Trigonal Cu2ZrCl6 from first principles

Cu2ZrCl6 was derived from Cu2SnCl6 (R-3; itself a constructed crystal) by replacing Sn by Zr.

The geometry is from HSE06+D3 (VASP, 500 eV cutoff) under symmetry constraints. Values from r2SCAN+D3(BJ) (our DFT code) and the machine-learned potential PET-OMat-S+D3(BJ) follow a separate relaxation.

Computing times, on virtual CPUs of a shared AMD EPYC server
Method | k-points | One run
HSE06+D3 (VASP) | 2×2×2 | not given
r2SCAN+D3(BJ) (our DFT code) | 5×5×5 | 50 s on 1 CPU
r2SCAN (GPAW) | 5×5×5 | not given
TM (VASP) | 5×5×5 | not given
revPBE0 (VASP) | 3×3×3 | not given
PET-OMat-S+D3(BJ) | n/a | under 1 s on 1 CPU
One run is the wall time to compute the 9-atom cell from scratch, at fixed geometry with those k-points, plus any analysis of its bands, orbitals and charges, which differs between methods. Semilocal runs correct the energies, forces and stresses of HSE06+D3 (VASP) for a coarse k-mesh, and a single run's time leaves them out.

HSE06+D3 (VASP): In tests on layered crystals, this functional mostly had a layer's own lattice within 1%, but put the layers 2 to 3% too far apart. The HSE06+D3 k-mesh is coarse, which can put its gap about 0.1 eV off.

data_Cu2ZrCl6
_symmetry_space_group_name_H-M 'R-3'
_symmetry_Int_Tables_number 148
_cell_length_a 6.424
_cell_length_b 6.424
_cell_length_c 18.443
_cell_angle_alpha 90
_cell_angle_beta 90
_cell_angle_gamma 120
loop_
_atom_site_label
_atom_site_fract_x
_atom_site_fract_y
_atom_site_fract_z
Cl1 0.3597 0.0183 0.2541
Cu1 0 0 0.2581
Zr1 0 0 0

Band gap (eV): HSE06+D3 gives 3.06, r2SCAN+D3(BJ) gives 1.76
Formation energy (eV/atom): r2SCAN+D3(BJ) gives −1.444, PET-OMat-S+D3(BJ) gives −1.400
Volume per atom (Å³): HSE06+D3 gives 24.41, r2SCAN+D3(BJ) gives 22.75, PET-OMat-S+D3(BJ) gives 22.43
Bulk modulus (GPa): PET-OMat-S+D3(BJ) gives 22
Shear modulus (GPa): PET-OMat-S+D3(BJ) gives 10
Highest TO phonon at Γ (cm⁻¹): HSE06+D3 gives 327, r2SCAN+D3(BJ) gives 325, PET-OMat-S+D3(BJ) gives 317

In HSE06+D3 the gap is indirect; the valence edge is mainly Cu d and Cl p; the conduction edge is mainly Zr d. Local-orbital LDA in the program SIESTA disagrees on the volume per atom, giving 20.53 Å³.

At 0 K, HSE06+D3 finds no imaginary vibration at the zone centre.